Relaxed structures from a DFT study of anatase TiO2 with 2 La for Ti and 2 interstitial Li in 8 formula units; lowest arrangement found, stress-free

They can include metastable forms, forms that only their symmetry keeps from distorting, and reference structures, such as a clean host or a free molecule. Many lattices were held, and may come from another functional. Learned potentials proposed many of the starting structures, and made any amorphous part.

A crystal, started in the anatase structure (LaLiTi3O8), loosely relaxed in PBEsol with the lattice free:
{"group": "P-1", "cell": {"a": 5.359, "b": 5.622, "c": 10.766, "alpha": 82.18, "beta": 82.43, "gamma": 86.97}, "sites": [["La", "2i", 0.0266, 0.2776, 0.3894], ["Li", "2i", 0.3514, 0.1135, 0.0732], ["O", "2i", 0.0961, 0.3296, 0.1438], ["O", "2i", 0.1039, 0.8606, 0.0816], ["O", "2i", 0.2341, 0.3782, 0.5726], ["O", "2i", 0.2479, 0.9337, 0.7111], ["O", "2i", 0.2748, 0.9163, 0.4273], ["O", "2i", 0.3553, 0.5358, 0.2917], ["O", "2i", 0.4004, 0.6487, 0.9269], ["O", "2i", 0.424, 0.1508, 0.8685], ["Ti", "2i", 0.1427, 0.8798, 0.8804], ["Ti", "2i", 0.3482, 0.6022, 0.121], ["Ti", "2i", 0.4583, 0.2097, 0.6631]]}

A crystal, started in the anatase structure (LaLiTi3O8), loosely relaxed in PBEsol with the lattice free:
{"group": "P-1", "cell": {"a": 5.359, "b": 5.386, "c": 11.059, "alpha": 95.45, "beta": 95.46, "gamma": 91.62}, "sites": [["La", "2i", 0.0387, 0.2889, 0.1235], ["Li", "2i", 0.355, 0.1151, 0.4182], ["O", "2i", 0.1028, 0.8472, 0.4241], ["O", "2i", 0.1152, 0.3186, 0.3433], ["O", "2i", 0.2436, 0.4274, 0.9512], ["O", "2i", 0.2601, 0.9694, 0.7828], ["O", "2i", 0.2769, 0.9718, 0.0276], ["O", "2i", 0.3623, 0.6343, 0.2101], ["O", "2i", 0.3816, 0.6289, 0.5794], ["O", "2i", 0.401, 0.1342, 0.5925], ["Ti", "2i", 0.1529, 0.8835, 0.6074], ["Ti", "2i", 0.3613, 0.6134, 0.3791], ["Ti", "2i", 0.447, 0.1856, 0.8957]]}

A crystal, started in the anatase structure (2 La, 2 Li, 16 O and 6 Ti atoms), loosely relaxed in PBEsol with the lattice free:
26
Lattice="3.8871 4.0896 0.3912 3.669 -3.8711 -0.3809 -0.011 -0.964 -10.7149" pbc="T T T"
O 3.602 -3.179 -10.863
O 3.854 0.848 -10.348
O 3.941 -1.445 -9.055
Ti 3.667 -3.332 -8.706
O 3.608 2.807 -8.556
La 3.775 0.571 -7.763
O 1.474 0.11 -7.399
O 6.079 1.014 -7.327
O 4.132 -1.205 -6.005
O 3.427 1.984 -5.689
La 1.826 -1.69 -5.633
Ti 5.615 -1.63 -5.092
O 5.895 0.19 -4.417
O 1.674 0.323 -4.395
O 5.552 -1.825 -3.006
O 1.921 -1.914 -2.907
Ti 1.865 -0.098 -2.627
Ti 5.696 -0.011 -2.604
O 3.667 -3.908 -2.502
Li 3.792 -1.97 -2.251
O 3.766 0.002 -2.181
O 5.639 -0.011 -0.555
O 1.861 -0.216 -0.479
Li 5.646 1.942 -0.363
Ti 3.743 0.022 -0.085
Ti 3.834 3.863 0.347

A crystal, started in the anatase structure (LaLiTi3O8), relaxed in PBEsol with the lattice free:
{"group": "P-1", "cell": {"a": 5.356, "b": 5.393, "c": 11.163, "alpha": 99.7, "beta": 96.43, "gamma": 91.53}, "sites": [["La", "2i", 0.4832, 0.7204, 0.3754], ["Li", "2i", 0.1523, 0.9012, 0.0841], ["O", "2i", 0.0941, 0.85, 0.9082], ["O", "2i", 0.118, 0.3544, 0.9241], ["O", "2i", 0.1444, 0.4079, 0.2829], ["O", "2i", 0.2323, 0.9804, 0.71], ["O", "2i", 0.2349, 0.0444, 0.4515], ["O", "2i", 0.2354, 0.5427, 0.5272], ["O", "2i", 0.3925, 0.6975, 0.156], ["O", "2i", 0.4054, 0.1616, 0.0814], ["Ti", "2i", 0.0072, 0.2571, 0.3964], ["Ti", "2i", 0.16, 0.4089, 0.1071], ["Ti", "2i", 0.3348, 0.0691, 0.879]]}

A crystal, started in the anatase structure (LaLiTi3O8), relaxed in r2SCAN+rVV10 with the lattice free:
{"group": "P-1", "cell": {"a": 5.356, "b": 5.397, "c": 11.201, "alpha": 99.96, "beta": 96.12, "gamma": 91.3}, "sites": [["La", "2i", 0.4859, 0.7188, 0.3744], ["Li", "2i", 0.1512, 0.9021, 0.0837], ["O", "2i", 0.0956, 0.8498, 0.9089], ["O", "2i", 0.1178, 0.3535, 0.9242], ["O", "2i", 0.1406, 0.4118, 0.2825], ["O", "2i", 0.2332, 0.0454, 0.4502], ["O", "2i", 0.2344, 0.98, 0.7108], ["O", "2i", 0.235, 0.5461, 0.5268], ["O", "2i", 0.3904, 0.6986, 0.1544], ["O", "2i", 0.4033, 0.1619, 0.0811], ["Ti", "2i", 0.0043, 0.2553, 0.3948], ["Ti", "2i", 0.1555, 0.4119, 0.1081], ["Ti", "2i", 0.3372, 0.0672, 0.88]]}

A crystal, started in the anatase structure (LaLiTi3O8), relaxed in LDA with the lattice free:
{"group": "P-1", "cell": {"a": 5.316, "b": 5.334, "c": 11.026, "alpha": 99.45, "beta": 95.97, "gamma": 91.7}, "sites": [["La", "2i", 0.4822, 0.718, 0.3751], ["Li", "2i", 0.1492, 0.9024, 0.0852], ["O", "2i", 0.0962, 0.8505, 0.9095], ["O", "2i", 0.1183, 0.3555, 0.9228], ["O", "2i", 0.1438, 0.3988, 0.2833], ["O", "2i", 0.2307, 0.0364, 0.4558], ["O", "2i", 0.2341, 0.9822, 0.7108], ["O", "2i", 0.2353, 0.5395, 0.5268], ["O", "2i", 0.3889, 0.6997, 0.1562], ["O", "2i", 0.4035, 0.162, 0.0794], ["Ti", "2i", 0.0011, 0.2485, 0.3987], ["Ti", "2i", 0.1535, 0.409, 0.1086], ["Ti", "2i", 0.3405, 0.0735, 0.8815]]}
